Relaxed crystal structures

CrNb5O4 (P4/mmm), relaxed in r2SCAN:
{"group": "P4/mmm", "cell": {"a": 4.209, "c": 7.386}, "sites": [["Cr", "1a", 0, 0, 0], ["Nb", "1b", 0, 0, 0.5], ["Nb", "4i", 0, 0.5, 0.2065], ["O", "2e", 0, 0.5, 0.5], ["O", "2h", 0.5, 0.5, 0.2422]]}

MnNb8O7 (P4/mmm), relaxed in r2SCAN:
{"group": "P4/mmm", "cell": {"a": 4.2, "c": 11.601}, "sites": [["Mn", "1a", 0, 0, 0], ["Nb", "4i", 0, 0.5, 0.1307], ["Nb", "2g", 0, 0, 0.3183], ["Nb", "2e", 0, 0.5, 0.5], ["O", "2h", 0.5, 0.5, 0.1529], ["O", "4i", 0, 0.5, 0.3191], ["O", "1d", 0.5, 0.5, 0.5]]}

Cr2Nb8O7 (I4/mmm), relaxed in r2SCAN:
{"group": "I4/mmm", "cell": {"a": 4.247, "c": 23.507}, "sites": [["Cr", "4e", 0, 0, 0.244], ["Nb", "4c", 0, 0.5, 0], ["Nb", "4e", 0, 0, 0.0881], ["Nb", "8g", 0, 0.5, 0.1812], ["O", "2b", 0, 0, 0.5], ["O", "8g", 0, 0.5, 0.0887], ["O", "4e", 0, 0, 0.3294]]}

Mn2Nb8O7 (I4/mmm), relaxed in r2SCAN:
{"group": "I4/mmm", "cell": {"a": 4.226, "c": 23.544}, "sites": [["Mn", "4e", 0, 0, 0.2453], ["Nb", "4c", 0, 0.5, 0], ["Nb", "4e", 0, 0, 0.0891], ["Nb", "8g", 0, 0.5, 0.1803], ["O", "2b", 0, 0, 0.5], ["O", "8g", 0, 0.5, 0.089], ["O", "4e", 0, 0, 0.3283]]}

CrNb5WO4 (P4/mmm), relaxed in r2SCAN:
{"group": "P4/mmm", "cell": {"a": 4.257, "c": 7.997}, "sites": [["Cr", "1a", 0, 0, 0], ["W", "1c", 0.5, 0.5, 0], ["Nb", "1b", 0, 0, 0.5], ["Nb", "4i", 0, 0.5, 0.2354], ["O", "2e", 0, 0.5, 0.5], ["O", "2h", 0.5, 0.5, 0.2665]]}

CrNb8VO7 (P4/mmm), relaxed in r2SCAN:
{"group": "P4/mmm", "cell": {"a": 4.245, "c": 11.906}, "sites": [["Cr", "1a", 0, 0, 0], ["V", "1c", 0.5, 0.5, 0], ["Nb", "4i", 0, 0.5, 0.1427], ["Nb", "2g", 0, 0, 0.3246], ["Nb", "2e", 0, 0.5, 0.5], ["O", "2h", 0.5, 0.5, 0.168], ["O", "4i", 0, 0.5, 0.3253], ["O", "1d", 0.5, 0.5, 0.5]]}

CrTiNb8O7 (P4/mmm), relaxed in r2SCAN:
{"group": "P4/mmm", "cell": {"a": 4.232, "c": 12.37}, "sites": [["Cr", "1a", 0, 0, 0], ["Ti", "1c", 0.5, 0.5, 0], ["Nb", "4i", 0, 0.5, 0.158], ["Nb", "2g", 0, 0, 0.3305], ["Nb", "2e", 0, 0.5, 0.5], ["O", "2h", 0.5, 0.5, 0.1711], ["O", "4i", 0, 0.5, 0.3309], ["O", "1d", 0.5, 0.5, 0.5]]}

CrTiNb8O7 (P4/mmm), relaxed in PBEsol:
{"group": "P4/mmm", "cell": {"a": 4.222, "c": 11.938}, "sites": [["Cr", "1a", 0, 0, 0], ["Ti", "1c", 0.5, 0.5, 0], ["Nb", "4i", 0, 0.5, 0.1459], ["Nb", "2g", 0, 0, 0.3259], ["Nb", "2e", 0, 0.5, 0.5], ["O", "2h", 0.5, 0.5, 0.1698], ["O", "4i", 0, 0.5, 0.3267], ["O", "1d", 0.5, 0.5, 0.5]]}

Cr2TiNb10VO8 (P4/mmm), relaxed in r2SCAN:
{"group": "P4/mmm", "cell": {"a": 6.019, "c": 7.953}, "sites": [["Ti", "1a", 0, 0, 0], ["V", "1c", 0.5, 0.5, 0], ["Cr", "2f", 0, 0.5, 0], ["Nb", "8r", 0.2515, 0.2515, 0.2332], ["Nb", "2e", 0, 0.5, 0.5], ["O", "2g", 0, 0, 0.2587], ["O", "2h", 0.5, 0.5, 0.2578], ["O", "4k", 0.2513, 0.2513, 0.5]]}

Cr2TiNb16VO14 (P4/mmm), relaxed in PBEsol:
{"group": "P4/mmm", "cell": {"a": 5.968, "c": 11.866}, "sites": [["Ti", "1a", 0, 0, 0], ["V", "1c", 0.5, 0.5, 0], ["Cr", "2f", 0, 0.5, 0], ["Nb", "8r", 0.2516, 0.2516, 0.1435], ["Nb", "4i", 0, 0.5, 0.3248], ["Nb", "4k", 0.25, 0.25, 0.5], ["O", "2g", 0, 0, 0.1693], ["O", "2h", 0.5, 0.5, 0.1681], ["O", "8r", 0.2506, 0.2506, 0.3258], ["O", "1b", 0, 0, 0.5], ["O", "1d", 0.5, 0.5, 0.5]]}

Cr2TiNb16VO14 (P4/mmm), relaxed in r2SCAN:
{"group": "P4/mmm", "cell": {"a": 5.993, "c": 12.196}, "sites": [["Ti", "1a", 0, 0, 0], ["V", "1c", 0.5, 0.5, 0], ["Cr", "2f", 0, 0.5, 0], ["Nb", "8r", 0.2514, 0.2514, 0.1521], ["Nb", "4i", 0, 0.5, 0.3287], ["Nb", "4k", 0.2499, 0.2499, 0.5], ["O", "2g", 0, 0, 0.1694], ["O", "2h", 0.5, 0.5, 0.169], ["O", "8r", 0.2507, 0.2507, 0.3287], ["O", "1b", 0, 0, 0.5], ["O", "1d", 0.5, 0.5, 0.5]]}
